Relaxed structures: In0.25Al0.75P/GaP on GaAs0.5625P0.4375(001)

Each layer is strained to the substrate's lattice, and an alloy is one quasirandom cell.

Bulk In0.25Al0.75P, strained in its (001) plane (12 Al, 4 In and 16 P atoms), relaxed in r2SCAN+rVV10:
32
Lattice="7.8588 0 0 0 7.8588 0 0 0 11.1401" pbc="T T T"
Al 3.976 3.946 0.671
Al 7.81 3.949 0.668
Al 3.983 7.841 0.673
In 7.804 7.838 0.669
P 1.961 3.93 1.91
P 2.062 0 1.998
P 5.893 3.942 2.112
P 5.793 7.852 2.201
In 1.977 1.987 3.509
Al 5.879 1.982 3.515
In 1.979 5.873 3.509
Al 5.88 5.88 3.507
P 7.751 5.894 4.94
P 4.026 1.973 4.985
P 7.762 1.965 4.962
P 4.039 5.884 4.963
Al 3.971 3.942 6.292
Al 7.81 3.943 6.289
Al 3.974 7.844 6.297
Al 7.814 7.845 6.292
P 1.971 4.026 7.548
P 1.965 7.763 7.573
P 5.894 0 7.704
P 5.88 3.929 7.681
In 1.988 1.978 9.026
Al 5.877 1.979 9.031
Al 1.984 5.879 9.017
Al 5.881 5.879 9.029
P 7.852 5.795 10.329
P 7.752 2.063 10.418
P 3.945 5.893 10.417
P 4.043 1.963 10.507

A superlattice of the two layers (17 Al, 24 Ga, 7 In and 48 P atoms), relaxed in r2SCAN:
96
Lattice="7.8588 0 0 0 7.8588 0 0 0 32.6785" pbc="T T T"
Al 3.972 0.004 0.71
In 7.811 0.004 0.706
Al 3.965 3.926 0.711
Al 7.818 3.926 0.703
P 1.959 3.927 1.95
P 2.061 0.003 2.039
P 5.893 3.919 2.132
P 5.793 0.01 2.221
In 1.977 1.987 3.545
Al 5.878 1.98 3.548
In 1.977 5.872 3.538
Al 5.879 5.878 3.507
P 7.742 5.893 4.949
P 4.026 1.973 5.011
P 7.76 1.965 4.987
P 4.046 5.883 4.973
Al 3.972 3.945 6.304
Al 7.808 3.946 6.3
Al 3.975 7.84 6.307
Al 7.811 7.841 6.302
P 1.97 4.027 7.553
P 1.964 7.761 7.575
P 5.88 3.929 7.687
P 5.894 7.858 7.708
In 1.987 1.976 9.028
Al 5.878 1.978 9.027
Al 1.983 5.88 9.015
Al 5.881 5.88 9.025
P 7.85 5.797 10.319
P 7.748 2.06 10.414
P 3.946 5.895 10.404
P 4.047 1.962 10.499
Al 3.978 3.949 11.791
Al 7.807 3.952 11.791
Al 3.985 7.837 11.798
In 7.799 7.833 11.802
P 1.962 3.934 13.014
P 2.065 7.856 13.113
P 5.891 3.952 13.234
P 5.788 7.842 13.334
In 1.982 1.993 14.606
Al 5.875 1.987 14.616
In 1.983 5.868 14.616
Al 5.875 5.875 14.649
P 7.763 1.97 16.035
P 4.025 1.986 16.075
P 4.02 5.873 16.091
P 7.77 5.89 16.05
Ga 3.96 0.004 17.382
Ga 7.827 0.004 17.37
Ga 3.961 3.926 17.42
Ga 7.826 3.927 17.38
P 1.961 0.004 18.675
P 5.897 0.002 18.743
P 1.955 3.927 18.69
P 5.903 3.928 18.76
Ga 1.961 1.962 20.025
Ga 1.961 5.898 20.019
Ga 5.898 1.962 20.069
Ga 5.898 5.898 20.066
P 0.011 1.963 21.378
P 3.919 1.964 21.372
P 0.011 5.896 21.374
P 3.918 5.895 21.369
Ga 0.007 0 22.702
Ga 3.923 0 22.701
Ga 0.007 3.93 22.703
Ga 3.923 3.93 22.702
P 1.963 0 24.031
P 5.896 0 24.022
P 1.965 3.93 24.036
P 5.895 3.93 24.028
Ga 1.963 1.961 25.358
Ga 5.898 1.961 25.357
Ga 1.963 5.898 25.358
Ga 5.898 5.898 25.357
P 0.004 1.961 26.693
P 3.927 1.956 26.678
P 0.004 5.898 26.692
P 3.927 5.903 26.677
Ga 0.008 -0.001 28.032
Ga 3.925 -0.001 28.022
Ga 0.007 3.93 28.018
Ga 3.923 3.93 27.983
P 5.892 -0.001 29.345
P 1.987 3.931 29.337
P 5.874 3.93 29.305
P 1.97 7.858 29.376
Ga 5.876 1.983 30.646
Ga 5.876 5.876 30.649
Ga 1.987 1.982 30.691
Ga 1.987 5.877 30.697
P 3.956 1.967 32.042
P 7.837 2.062 31.951
P 7.836 5.797 31.958
P 3.958 5.892 32.049
